Relaxed structures from a DFT study of the Ru vacancy at the coherent twin boundary on (10-12) in Ru (P63/mmc)

They can include metastable forms and reference structures, such as a clean host or a free molecule. Learned potentials proposed many of the starting structures, and made any amorphous part.

A guest at one site (Ru263), relaxed in r2SCAN:
263
Lattice="8.1128 -6.3332 0 8.1128 6.3332 0 0 0 34.8499" pbc="T T T"
Ru 8.113 5.973 0.443
Ru 2.695 -0.386 0.467
Ru 5.404 -0.402 0.462
Ru 8.113 -0.41 0.459
Ru 10.822 -0.402 0.462
Ru 13.531 -0.386 0.467
Ru 5.424 -4.147 0.98
Ru 10.802 -4.147 0.98
Ru 5.383 2.186 0.98
Ru 8.113 2.183 0.98
Ru 10.842 2.186 0.98
Ru 6.79 -2.159 2.024
Ru 9.435 -2.159 2.024
Ru 4.057 -2.137 2.012
Ru 12.169 -2.137 2.012
Ru 6.761 4.186 2.018
Ru 9.465 4.186 2.018
Ru 1.345 0.462 2.549
Ru 14.881 0.462 2.549
Ru 6.761 0.446 2.553
Ru 9.465 0.446 2.553
Ru 4.06 0.45 2.556
Ru 12.166 0.45 2.556
Ru 5.415 -3.865 3.602
Ru 10.81 -3.865 3.602
Ru 8.113 -3.839 3.582
Ru 5.41 2.478 3.61
Ru 8.113 2.457 3.605
Ru 10.816 2.478 3.61
Ru 2.691 -1.254 4.088
Ru 5.41 -1.275 4.1
Ru 8.113 -1.28 4.095
Ru 10.816 -1.275 4.1
Ru 13.534 -1.254 4.088
Ru 8.113 5.057 4.108
Ru 1.349 0.716 5.188
Ru 4.057 0.717 5.186
Ru 6.759 0.715 5.184
Ru 9.467 0.715 5.184
Ru 12.169 0.717 5.186
Ru 14.876 0.716 5.188
Ru 4.058 -3.038 5.708
Ru 6.767 -3.039 5.704
Ru 9.459 -3.039 5.704
Ru 12.167 -3.038 5.708
Ru 6.764 3.299 5.717
Ru 9.462 3.299 5.717
Ru 2.704 -1.037 6.676
Ru 5.411 -1.05 6.675
Ru 8.113 -1.038 6.683
Ru 10.815 -1.05 6.675
Ru 13.522 -1.037 6.676
Ru 8.113 5.292 6.686
Ru 8.113 -4.639 7.325
Ru 2.706 1.696 7.324
Ru 5.409 1.702 7.328
Ru 8.113 1.686 7.317
Ru 10.816 1.702 7.328
Ru 13.52 1.696 7.324
Ru 4.057 -2.751 8.638
Ru 12.169 -2.751 8.638
Ru 6.76 -2.747 8.642
Ru 9.466 -2.747 8.642
Ru 1.351 -0.158 8.632
Ru 4.06 -0.162 8.628
Ru 6.754 -0.159 8.631
Ru 9.471 -0.159 8.631
Ru 12.166 -0.162 8.628
Ru 14.875 -0.158 8.632
Ru 6.761 3.586 8.642
Ru 9.465 3.586 8.642
Ru 8.113 -4.642 9.946
Ru 2.705 1.688 9.945
Ru 5.407 1.691 9.944
Ru 8.113 1.684 9.95
Ru 10.818 1.691 9.944
Ru 13.521 1.688 9.945
Ru 2.705 -1.034 10.583
Ru 5.408 -1.033 10.586
Ru 8.113 -1.031 10.582
Ru 10.817 -1.033 10.586
Ru 13.521 -1.034 10.583
Ru 8.113 5.3 10.585
Ru 4.057 -3.032 11.555
Ru 6.76 -3.032 11.553
Ru 9.465 -3.032 11.553
Ru 12.169 -3.032 11.555
Ru 6.761 3.301 11.554
Ru 9.465 3.301 11.554
Ru 1.352 0.72 12.087
Ru 4.056 0.719 12.088
Ru 6.76 0.72 12.088
Ru 9.465 0.72 12.088
Ru 12.169 0.719 12.088
Ru 14.873 0.72 12.087
Ru 2.704 -1.271 13.165
Ru 5.409 -1.271 13.165
Ru 8.113 -1.272 13.165
Ru 10.817 -1.271 13.165
Ru 13.521 -1.271 13.165
Ru 8.113 5.062 13.165
Ru 5.409 -3.86 13.661
Ru 8.113 -3.859 13.659
Ru 10.817 -3.86 13.661
Ru 5.409 2.474 13.66
Ru 8.113 2.473 13.661
Ru 10.817 2.474 13.66
Ru 1.352 0.455 14.718
Ru 4.057 0.454 14.719
Ru 6.761 0.455 14.719
Ru 9.465 0.455 14.719
Ru 12.169 0.454 14.719
Ru 14.874 0.455 14.718
Ru 4.056 -2.138 15.26
Ru 6.761 -2.138 15.26
Ru 9.465 -2.138 15.26
Ru 12.169 -2.138 15.26
Ru 6.761 4.195 15.26
Ru 9.465 4.195 15.26
Ru 5.409 -4.146 16.297
Ru 8.113 -4.147 16.298
Ru 10.817 -4.146 16.297
Ru 5.409 2.187 16.298
Ru 8.113 2.187 16.297
Ru 10.817 2.187 16.298
Ru 2.704 -0.397 16.817
Ru 5.408 -0.397 16.817
Ru 8.113 -0.397 16.817
Ru 10.817 -0.397 16.817
Ru 13.522 -0.397 16.817
Ru 8.113 5.936 16.816
Ru 4.056 -2.417 17.885
Ru 6.761 -2.417 17.885
Ru 9.465 -2.417 17.885
Ru 12.169 -2.417 17.885
Ru 6.761 3.916 17.884
Ru 9.465 3.916 17.884
Ru 6.761 -5.001 18.404
Ru 9.465 -5.001 18.404
Ru 4.056 1.332 18.404
Ru 6.761 1.332 18.404
Ru 9.465 1.332 18.404
Ru 12.169 1.332 18.404
Ru 2.704 -0.676 19.442
Ru 5.409 -0.676 19.442
Ru 8.113 -0.676 19.442
Ru 10.817 -0.676 19.442
Ru 13.521 -0.676 19.442
Ru 8.113 5.657 19.442
Ru 5.409 -3.269 19.983
Ru 8.113 -3.269 19.983
Ru 10.817 -3.269 19.983
Ru 5.408 3.064 19.983
Ru 8.113 3.064 19.983
Ru 10.817 3.064 19.983
Ru 1.352 1.045 21.041
Ru 4.057 1.045 21.041
Ru 6.761 1.046 21.041
Ru 9.465 1.046 21.041
Ru 12.169 1.045 21.041
Ru 14.874 1.045 21.041
Ru 4.056 -1.543 21.536
Ru 6.761 -1.543 21.536
Ru 9.465 -1.543 21.536
Ru 12.169 -1.543 21.536
Ru 6.761 4.79 21.536
Ru 9.465 4.79 21.536
Ru 5.409 -3.533 22.616
Ru 8.113 -3.533 22.616
Ru 10.817 -3.533 22.616
Ru 5.408 2.801 22.615
Ru 8.113 2.8 22.616
Ru 10.817 2.801 22.615
Ru 8.113 -6.115 23.148
Ru 2.705 0.219 23.147
Ru 5.409 0.219 23.147
Ru 8.113 0.219 23.145
Ru 10.817 0.219 23.147
Ru 13.521 0.219 23.147
Ru 4.056 -1.78 24.117
Ru 6.76 -1.78 24.116
Ru 9.466 -1.78 24.116
Ru 12.169 -1.78 24.117
Ru 6.76 4.554 24.116
Ru 9.465 4.554 24.116
Ru 6.76 -4.508 24.759
Ru 9.465 -4.508 24.759
Ru 4.056 1.825 24.76
Ru 6.761 1.825 24.757
Ru 9.464 1.825 24.757
Ru 12.17 1.825 24.76
Ru 5.408 -2.656 26.069
Ru 8.113 -2.655 26.069
Ru 10.817 -2.656 26.069
Ru 2.704 -0.065 26.074
Ru 5.409 -0.066 26.067
Ru 8.113 -0.061 26.077
Ru 10.817 -0.066 26.067
Ru 13.522 -0.065 26.074
Ru 5.41 3.678 26.07
Ru 8.113 3.678 26.069
Ru 10.816 3.678 26.07
Ru 8.113 6.268 26.067
Ru 6.761 -4.509 27.381
Ru 9.465 -4.509 27.381
Ru 4.058 1.825 27.38
Ru 6.761 1.823 27.375
Ru 9.465 1.823 27.375
Ru 12.168 1.825 27.38
Ru 4.056 -1.779 28.021
Ru 6.76 -1.782 28.021
Ru 9.466 -1.782 28.021
Ru 12.17 -1.779 28.021
Ru 6.762 4.552 28.022
Ru 9.464 4.552 28.022
Ru 8.113 -6.107 29.005
Ru 2.703 0.218 28.992
Ru 5.409 0.218 28.992
Ru 8.113 0.216 28.985
Ru 10.816 0.218 28.992
Ru 13.522 0.218 28.992
Ru 5.408 -3.534 29.525
Ru 8.113 -3.531 29.524
Ru 10.818 -3.534 29.525
Ru 5.411 2.799 29.519
Ru 8.113 2.808 29.531
Ru 10.814 2.799 29.519
Ru 4.06 -1.544 30.604
Ru 6.762 -1.546 30.599
Ru 9.464 -1.546 30.599
Ru 12.166 -1.544 30.604
Ru 6.76 4.791 30.602
Ru 9.466 4.791 30.602
Ru 1.354 1.045 31.103
Ru 4.059 1.048 31.097
Ru 6.761 1.041 31.091
Ru 9.465 1.041 31.091
Ru 12.167 1.048 31.097
Ru 14.871 1.045 31.103
Ru 5.404 -3.273 32.154
Ru 8.113 -3.269 32.164
Ru 10.822 -3.273 32.154
Ru 5.413 3.072 32.158
Ru 8.113 3.061 32.153
Ru 10.812 3.072 32.158
Ru 2.702 -0.671 32.693
Ru 5.423 -0.694 32.708
Ru 8.113 -0.672 32.69
Ru 10.802 -0.694 32.708
Ru 13.524 -0.671 32.693
Ru 8.113 5.665 32.699
Ru 6.789 -5.012 33.744
Ru 9.437 -5.012 33.744
Ru 4.062 1.331 33.725
Ru 6.757 1.334 33.733
Ru 9.469 1.334 33.733
Ru 12.163 1.331 33.725
Ru 4.052 -2.413 34.247
Ru 12.174 -2.413 34.247
Ru 6.768 -2.429 34.257
Ru 9.458 -2.429 34.257
Ru 6.766 3.924 34.25
Ru 9.459 3.924 34.25

A guest at one site (Ru263), relaxed in r2SCAN:
263
Lattice="8.1128 -6.3332 0 8.1128 6.3332 0 0 0 34.8499" pbc="T T T"
Ru 2.731 -0.396 0.461
Ru 5.422 -0.398 0.464
Ru 10.804 -0.398 0.464
Ru 13.495 -0.396 0.461
Ru 8.113 5.939 0.46
Ru 5.404 -4.142 0.979
Ru 8.113 -4.134 0.982
Ru 10.822 -4.142 0.979
Ru 5.419 2.175 0.972
Ru 8.113 2.158 0.996
Ru 10.807 2.175 0.972
Ru 4.053 -2.143 2.014
Ru 6.768 -2.129 2.005
Ru 9.457 -2.129 2.005
Ru 12.173 -2.143 2.014
Ru 6.766 4.189 2.013
Ru 9.46 4.189 2.013
Ru 6.796 0.464 2.542
Ru 9.429 0.464 2.542
Ru 1.357 0.454 2.55
Ru 4.049 0.457 2.559
Ru 12.177 0.457 2.559
Ru 14.868 0.454 2.55
Ru 8.113 -3.864 3.616
Ru 5.425 -3.841 3.594
Ru 10.801 -3.841 3.594
Ru 5.412 2.469 3.606
Ru 8.113 2.468 3.601
Ru 10.813 2.469 3.606
Ru 2.699 -1.278 4.099
Ru 5.406 -1.266 4.1
Ru 8.113 -1.272 4.089
Ru 10.82 -1.266 4.1
Ru 13.526 -1.278 4.099
Ru 8.113 5.067 4.104
Ru 1.353 0.722 5.186
Ru 4.055 0.716 5.182
Ru 6.758 0.72 5.174
Ru 9.468 0.72 5.174
Ru 12.171 0.716 5.182
Ru 14.872 0.722 5.186
Ru 4.06 -3.031 5.707
Ru 6.76 -3.029 5.719
Ru 9.465 -3.029 5.719
Ru 12.166 -3.031 5.707
Ru 6.759 3.299 5.712
Ru 9.467 3.299 5.712
Ru 2.702 -1.032 6.685
Ru 5.407 -1.033 6.679
Ru 8.113 -1.03 6.678
Ru 10.819 -1.033 6.679
Ru 13.523 -1.032 6.685
Ru 8.113 5.292 6.679
Ru 8.113 -4.633 7.329
Ru 2.704 1.692 7.321
Ru 5.407 1.697 7.322
Ru 8.113 1.682 7.31
Ru 10.818 1.697 7.322
Ru 13.522 1.692 7.321
Ru 4.057 -2.75 8.641
Ru 12.169 -2.75 8.641
Ru 6.759 -2.749 8.634
Ru 9.467 -2.749 8.634
Ru 1.351 -0.158 8.636
Ru 4.057 -0.16 8.635
Ru 6.757 -0.16 8.633
Ru 9.468 -0.16 8.633
Ru 12.168 -0.16 8.635
Ru 14.874 -0.158 8.636
Ru 6.761 3.587 8.636
Ru 9.465 3.587 8.636
Ru 8.113 -4.638 9.941
Ru 2.704 1.691 9.945
Ru 5.409 1.693 9.942
Ru 8.113 1.69 9.94
Ru 10.817 1.693 9.942
Ru 13.521 1.691 9.945
Ru 2.704 -1.037 10.586
Ru 5.409 -1.036 10.586
Ru 8.113 -1.037 10.584
Ru 10.817 -1.036 10.586
Ru 13.522 -1.037 10.586
Ru 8.113 5.295 10.586
Ru 4.057 -3.035 11.555
Ru 6.76 -3.035 11.556
Ru 9.466 -3.035 11.556
Ru 12.169 -3.035 11.555
Ru 6.762 3.297 11.554
Ru 9.464 3.297 11.554
Ru 1.352 0.717 12.088
Ru 4.057 0.717 12.088
Ru 6.761 0.717 12.087
Ru 9.464 0.717 12.087
Ru 12.169 0.717 12.088
Ru 14.874 0.717 12.088
Ru 2.704 -1.273 13.166
Ru 5.409 -1.273 13.166
Ru 8.113 -1.273 13.166
Ru 10.817 -1.273 13.166
Ru 13.521 -1.273 13.166
Ru 8.113 5.061 13.165
Ru 5.408 -3.862 13.661
Ru 8.113 -3.861 13.661
Ru 10.817 -3.862 13.661
Ru 5.409 2.471 13.66
Ru 8.113 2.471 13.661
Ru 10.817 2.471 13.66
Ru 1.352 0.453 14.719
Ru 4.056 0.453 14.719
Ru 6.761 0.453 14.719
Ru 9.465 0.453 14.719
Ru 12.169 0.453 14.719
Ru 14.874 0.453 14.719
Ru 4.056 -2.14 15.26
Ru 6.761 -2.14 15.261
Ru 9.465 -2.14 15.261
Ru 12.169 -2.14 15.26
Ru 6.76 4.193 15.261
Ru 9.465 4.193 15.261
Ru 5.409 -4.148 16.298
Ru 8.113 -4.148 16.298
Ru 10.817 -4.148 16.298
Ru 5.409 2.185 16.298
Ru 8.113 2.185 16.298
Ru 10.817 2.185 16.298
Ru 2.704 -0.399 16.818
Ru 5.409 -0.399 16.817
Ru 8.113 -0.399 16.818
Ru 10.817 -0.399 16.817
Ru 13.521 -0.399 16.818
Ru 8.113 5.934 16.818
Ru 4.056 -2.419 17.885
Ru 6.761 -2.419 17.885
Ru 9.465 -2.419 17.885
Ru 12.169 -2.419 17.885
Ru 6.761 3.914 17.885
Ru 9.465 3.914 17.885
Ru 6.761 -5.003 18.405
Ru 9.465 -5.003 18.405
Ru 4.056 1.33 18.405
Ru 6.761 1.33 18.405
Ru 9.465 1.33 18.405
Ru 12.169 1.33 18.405
Ru 2.704 -0.678 19.442
Ru 5.409 -0.678 19.443
Ru 8.113 -0.677 19.442
Ru 10.817 -0.678 19.443
Ru 13.521 -0.678 19.442
Ru 8.113 5.656 19.443
Ru 5.409 -3.27 19.984
Ru 8.113 -3.271 19.984
Ru 10.817 -3.27 19.984
Ru 5.408 3.062 19.984
Ru 8.113 3.063 19.984
Ru 10.817 3.062 19.984
Ru 1.352 1.044 21.042
Ru 4.056 1.044 21.042
Ru 6.761 1.044 21.042
Ru 9.465 1.044 21.042
Ru 12.169 1.044 21.042
Ru 14.874 1.044 21.042
Ru 4.057 -1.545 21.537
Ru 6.761 -1.545 21.537
Ru 9.465 -1.545 21.537
Ru 12.169 -1.545 21.537
Ru 6.761 4.789 21.537
Ru 9.465 4.789 21.537
Ru 5.408 -3.535 22.616
Ru 8.113 -3.534 22.615
Ru 10.817 -3.535 22.616
Ru 5.408 2.799 22.616
Ru 8.113 2.8 22.616
Ru 10.817 2.799 22.616
Ru 2.705 0.218 23.147
Ru 5.409 0.217 23.149
Ru 8.113 0.218 23.148
Ru 10.817 0.217 23.149
Ru 13.521 0.218 23.147
Ru 8.113 -6.116 23.151
Ru 4.057 -1.782 24.118
Ru 6.761 -1.781 24.118
Ru 9.464 -1.781 24.118
Ru 12.168 -1.782 24.118
Ru 6.76 4.552 24.117
Ru 9.465 4.552 24.117
Ru 6.76 -4.508 24.759
Ru 9.466 -4.508 24.759
Ru 4.056 1.825 24.759
Ru 6.76 1.824 24.759
Ru 9.465 1.824 24.759
Ru 12.17 1.825 24.759
Ru 5.41 -2.654 26.072
Ru 8.113 -2.655 26.073
Ru 10.816 -2.654 26.072
Ru 2.704 -0.065 26.074
Ru 5.409 -0.065 26.068
Ru 8.113 -0.066 26.069
Ru 10.817 -0.065 26.068
Ru 13.522 -0.065 26.074
Ru 5.408 3.677 26.07
Ru 8.113 3.678 26.069
Ru 10.818 3.677 26.07
Ru 8.113 6.267 26.059
Ru 6.762 -4.512 27.377
Ru 9.464 -4.512 27.377
Ru 4.055 1.827 27.381
Ru 6.76 1.824 27.379
Ru 9.466 1.824 27.379
Ru 12.171 1.827 27.381
Ru 4.056 -1.782 28.024
Ru 6.761 -1.779 28.025
Ru 9.464 -1.779 28.025
Ru 12.17 -1.782 28.024
Ru 6.759 4.552 28.019
Ru 9.467 4.552 28.019
Ru 8.113 -6.111 28.999
Ru 2.702 0.215 28.986
Ru 5.407 0.219 28.992
Ru 8.113 0.222 28.991
Ru 10.819 0.219 28.992
Ru 13.523 0.215 28.986
Ru 5.41 -3.526 29.534
Ru 8.113 -3.533 29.521
Ru 10.816 -3.526 29.534
Ru 5.408 2.798 29.529
Ru 8.113 2.802 29.518
Ru 10.817 2.798 29.529
Ru 4.058 -1.54 30.606
Ru 6.767 -1.542 30.61
Ru 9.459 -1.542 30.61
Ru 12.168 -1.54 30.606
Ru 6.763 4.788 30.598
Ru 9.463 4.788 30.598
Ru 1.355 1.046 31.094
Ru 4.054 1.045 31.093
Ru 6.765 1.047 31.091
Ru 9.46 1.047 31.091
Ru 12.172 1.045 31.093
Ru 14.87 1.046 31.094
Ru 8.113 3.068 32.149
Ru 5.411 -3.265 32.158
Ru 8.113 -3.264 32.159
Ru 10.814 -3.265 32.158
Ru 5.421 3.047 32.165
Ru 10.804 3.047 32.165
Ru 2.703 -0.681 32.692
Ru 5.415 -0.67 32.703
Ru 8.113 -0.698 32.725
Ru 10.811 -0.67 32.703
Ru 13.522 -0.681 32.692
Ru 8.113 5.67 32.695
Ru 6.762 -4.993 33.731
Ru 9.463 -4.993 33.731
Ru 4.052 1.336 33.728
Ru 6.77 1.324 33.735
Ru 9.456 1.324 33.735
Ru 12.173 1.336 33.728
Ru 4.056 -2.419 34.249
Ru 6.788 -2.397 34.238
Ru 9.437 -2.397 34.238
Ru 12.17 -2.419 34.249
Ru 6.761 3.923 34.245
Ru 9.465 3.923 34.245
